Relaxed structures: Fm-3m PtSn2(110) on Cc Cu2SiS3(010)

4 cells of PtSn2(110) on 3 of Cu2SiS3(010), with [001] along [100]; the film is strained by −1.4% and −3.5% in the plane and +3.1% along its normal. The learned potential PET-MAD placed the film on the substrate, for up to three pairs of terminations. DFT then relaxed up to 6 Å on each side of the interface, with the rest of the substrate held and the rest of the film rigid, and the same atoms of each slab alone.

The interface (48 Cu, 24 Pt, 72 S, 24 Si and 48 Sn atoms), relaxed in r2SCAN+rVV10:
216
Lattice="-1.9758 5.9656 0 -16.8234 -5.9656 0 0 0 48" pbc="T T F"
S -16.695 -3.639 6.561
S -10.429 -3.639 6.561
S -6.138 2.327 6.561
S -14.73 -0.773 6.693
S -8.464 -0.773 6.693
S -2.197 -0.773 6.693
Si -15.069 -2.683 7.408
Si -8.803 -2.683 7.408
Cu -12.928 0.334 7.439
Cu -6.662 0.334 7.439
Cu -0.395 0.334 7.439
Si -4.512 3.282 7.408
Cu -17.611 -2.998 8.543
Cu -11.344 -2.998 8.543
Cu -7.054 2.967 8.543
S -13.631 -3.644 8.578
S -9.34 2.322 8.578
S -3.074 2.322 8.578
Cu -15.604 -0.008 8.669
Cu -9.337 -0.008 8.669
Cu -3.071 -0.008 8.669
S -17.798 -0.695 8.845
S -11.531 -0.695 8.845
S -5.265 -0.695 8.845
Si -16.727 -5.835 10.534
Cu -14.659 -2.973 10.484
Cu -8.393 -2.973 10.484
Si -12.436 0.13 10.534
Si -6.17 0.13 10.534
Cu -4.102 2.993 10.484
S -16.816 -3.738 10.571
S -10.549 -3.738 10.571
S -14.531 -0.656 10.641
S -8.264 -0.656 10.641
S -1.998 -0.656 10.641
S -6.259 2.228 10.571
S -17.667 -0.666 12.329
S -11.401 -0.666 12.329
S -5.134 -0.666 12.329
S -13.692 -3.732 12.422
Si -15.581 0.141 12.428
Si -9.314 0.141 12.428
Si -3.048 0.141 12.428
S -9.402 2.234 12.422
S -3.135 2.234 12.422
Cu -17.81 -2.976 12.459
Cu -11.544 -2.976 12.459
Cu -7.253 2.99 12.459
S -14.692 -0.691 14.133
S -8.426 -0.691 14.133
S -2.16 -0.691 14.133
Cu -12.546 0.014 14.2
Cu -6.279 0.014 14.2
Cu -0.013 0.014 14.2
Cu -14.691 -2.968 14.314
Cu -8.425 -2.968 14.314
Cu -4.134 2.997 14.314
S -16.838 -3.674 14.381
S -10.571 -3.674 14.381
S -6.281 2.292 14.381
Si -17.726 -2.842 16.086
Si -11.46 -2.842 16.086
S -17.813 -0.749 16.091
S -11.547 -0.749 16.091
S -5.28 -0.749 16.091
Cu -15.665 0.007 16.055
Cu -9.399 0.007 16.055
Cu -3.132 0.007 16.055
Si -7.169 3.124 16.086
S -13.546 -3.649 16.185
S -9.255 2.317 16.185
S -2.989 2.317 16.185
S -16.679 -3.649 17.863
S -10.413 -3.649 17.863
S -6.122 2.317 17.863
Cu -16.822 -5.959 17.992
Si -14.593 -2.842 17.961
Si -8.326 -2.842 17.961
S -14.68 -0.749 17.956
S -8.414 -0.749 17.956
S -2.147 -0.749 17.956
Cu -12.532 0.007 17.992
Cu -6.265 0.007 17.992
Si -4.036 3.124 17.961
S -13.704 -3.674 19.666
Cu -11.558 -2.968 19.733
S -9.414 2.292 19.666
S -3.147 2.292 19.666
Cu -7.267 2.997 19.733
Cu -1.001 2.997 19.733
Cu -15.679 0.014 19.847
Cu -9.412 0.014 19.847
Cu -3.146 0.014 19.847
S -17.826 -0.691 19.914
S -11.559 -0.691 19.914
S -5.293 -0.691 19.914
Si -16.738 -5.825 21.62
S -16.825 -3.732 21.625
S -10.559 -3.732 21.625
Cu -14.677 -2.976 21.588
Cu -8.411 -2.976 21.588
Si -12.448 0.141 21.62
Si -6.181 0.141 21.62
S -6.268 2.234 21.625
Cu -4.12 2.99 21.588
S -14.534 -0.666 21.718
S -8.268 -0.666 21.718
S -2.001 -0.666 21.718
S -13.652 -3.708 23.445
S -17.645 -0.686 23.385
S -11.416 -0.664 23.407
S -5.13 -0.661 23.38
S -3.094 2.24 23.449
Si -9.335 0.146 23.499
Si -3.032 0.149 23.511
Si -15.568 0.163 23.519
S -9.376 2.242 23.451
Cu -7.242 3.002 23.517
Cu -17.764 -3.002 23.564
Cu -11.49 -2.983 23.586
S -8.477 -0.661 25.241
S -2.176 -0.683 25.243
Cu -6.361 0.103 25.152
Cu -14.689 -2.867 25.268
Cu -8.431 -2.933 25.296
S -14.751 -0.609 25.293
Cu -12.554 0.011 25.312
Cu -4.097 3.01 25.316
Cu -1.979 5.909 25.268
S -16.751 -3.775 25.431
S -6.225 2.329 25.403
S -10.516 -3.692 25.492
S -5.32 -0.751 26.932
S -13.523 -3.502 27.06
S -17.789 -0.957 27.087
Cu -9.597 0.16 27.141
S -9.203 2.39 27.078
Si -1.036 2.843 27.111
S -11.616 -0.805 27.171
Cu -3.228 0.141 27.162
S -3.095 2.384 27.209
Si -7.173 3.093 27.15
Si -11.399 -2.951 27.308
Cu -15.898 0.26 27.288
Sn -14.193 0.132 29.429
Sn -9.083 -1.162 29.493
Sn -4.936 0.218 29.483
Sn -5.794 3.105 29.501
Pt -10.759 -3.47 29.55
Sn -13.407 -2.729 29.628
Sn -10.133 1.726 29.557
Sn -0.628 1.756 29.553
Sn -1.738 4.793 29.635
Pt -2.354 -0.514 29.77
Pt -14.828 -5.033 29.889
Pt -6.507 -2.009 29.91
Sn -11.146 -2.025 31.902
Sn -12.237 1.034 31.922
Sn -15.363 -3.504 32.013
Sn -16.354 -0.54 32.019
Sn -6.993 -0.483 32.008
Sn -2.804 0.979 31.953
Sn -8.015 2.467 32.008
Pt -1.161 3.183 31.994
Sn -3.795 3.983 32.003
Pt -13.756 -1.222 32.114
Pt -9.612 0.225 32.067
Pt -5.406 1.777 32.088
Pt -14.918 -4.966 34.344
Pt -10.712 -3.475 34.344
Sn -13.335 -2.704 34.344
Pt -6.506 -1.983 34.344
Sn -9.129 -1.213 34.344
Pt -2.3 -0.492 34.344
Sn -14.271 0.23 34.343
Sn -4.923 0.279 34.344
Sn -10.065 1.721 34.343
Sn -0.718 1.77 34.344
Sn -5.859 3.213 34.343
Sn -1.653 4.704 34.343
Sn -15.386 -3.498 36.696
Sn -11.18 -2.007 36.696
Pt -13.803 -1.238 36.696
Sn -16.426 -0.467 36.697
Sn -6.974 -0.516 36.696
Pt -9.597 0.254 36.696
Sn -12.22 1.024 36.697
Sn -2.769 0.976 36.696
Pt -5.391 1.745 36.696
Sn -8.014 2.516 36.697
Pt -1.185 3.236 36.696
Sn -3.808 4.007 36.697
Pt -14.916 -4.964 38.964
Pt -10.71 -3.473 38.964
Pt -6.504 -1.981 38.964
Pt -2.298 -0.49 38.964
Sn -13.329 -2.727 39.055
Sn -9.124 -1.235 39.055
Sn -14.273 0.256 39.054
Sn -4.918 0.256 39.055
Sn -10.068 1.747 39.054
Sn -0.712 1.748 39.055
Sn -5.862 3.239 39.054
Sn -1.656 4.73 39.054
Pt -13.804 -1.235 41.211
Pt -9.598 0.257 41.211
Pt -5.393 1.748 41.211
Pt -1.187 3.24 41.211
Sn -15.375 -3.524 41.477
Sn -11.169 -2.032 41.477
Sn -6.963 -0.541 41.477
Sn -16.437 -0.44 41.467
Sn -2.757 0.951 41.477
Sn -12.231 1.052 41.467
Sn -8.026 2.543 41.467
Sn -3.82 4.034 41.467

The strained slab of Fm-3m PtSn2(110) alone (24 Pt and 48 Sn atoms), relaxed in r2SCAN+rVV10:
72
Lattice="-1.9758 5.9656 0 -16.8234 -5.9656 0 0 0 25.6" pbc="T T F"
Sn -13.34 -2.706 6.838
Sn -9.134 -1.215 6.838
Sn -14.235 0.179 6.84
Sn -4.928 0.277 6.838
Sn -10.03 1.671 6.839
Sn -0.722 1.768 6.839
Sn -5.824 3.162 6.84
Sn -1.618 4.653 6.839
Pt -14.903 -4.993 7.145
Pt -10.697 -3.501 7.145
Pt -6.491 -2.01 7.146
Pt -2.285 -0.518 7.146
Sn -15.381 -3.493 9.27
Sn -11.175 -2.001 9.27
Sn -16.4 -0.526 9.27
Sn -6.969 -0.51 9.27
Sn -12.194 0.965 9.27
Sn -2.764 0.981 9.27
Sn -7.988 2.457 9.27
Sn -3.783 3.948 9.27
Pt -13.788 -1.264 9.362
Pt -9.582 0.227 9.362
Pt -5.376 1.719 9.362
Pt -1.17 3.21 9.362
Pt -14.904 -4.993 11.623
Pt -10.698 -3.501 11.623
Sn -13.321 -2.731 11.624
Pt -6.492 -2.01 11.623
Sn -9.115 -1.239 11.624
Pt -2.286 -0.518 11.623
Sn -14.257 0.204 11.623
Sn -4.909 0.252 11.624
Sn -10.051 1.695 11.623
Sn -0.703 1.744 11.624
Sn -5.845 3.186 11.623
Sn -1.639 4.678 11.623
Sn -15.372 -3.525 13.976
Sn -11.166 -2.034 13.976
Pt -13.789 -1.264 13.976
Sn -16.412 -0.493 13.976
Sn -6.96 -0.542 13.976
Pt -9.583 0.227 13.976
Sn -2.754 0.949 13.976
Sn -12.206 0.998 13.976
Pt -5.377 1.719 13.976
Sn -8 2.489 13.976
Pt -1.171 3.21 13.976
Sn -3.794 3.981 13.976
Pt -14.901 -4.99 16.243
Pt -10.696 -3.499 16.243
Pt -6.49 -2.008 16.243
Pt -2.284 -0.516 16.243
Sn -13.315 -2.753 16.335
Sn -9.109 -1.262 16.335
Sn -14.259 0.229 16.334
Sn -4.903 0.23 16.335
Sn -10.053 1.721 16.334
Sn -0.698 1.721 16.335
Sn -5.847 3.212 16.334
Sn -1.641 4.703 16.334
Pt -13.79 -1.261 18.49
Pt -9.584 0.23 18.49
Pt -5.378 1.722 18.49
Pt -1.172 3.213 18.49
Sn -16.423 -0.466 18.747
Sn -12.217 1.025 18.747
Sn -8.011 2.516 18.747
Sn -3.805 4.008 18.747
Sn -15.361 -3.55 18.756
Sn -11.155 -2.059 18.756
Sn -6.949 -0.567 18.756
Sn -2.743 0.924 18.756
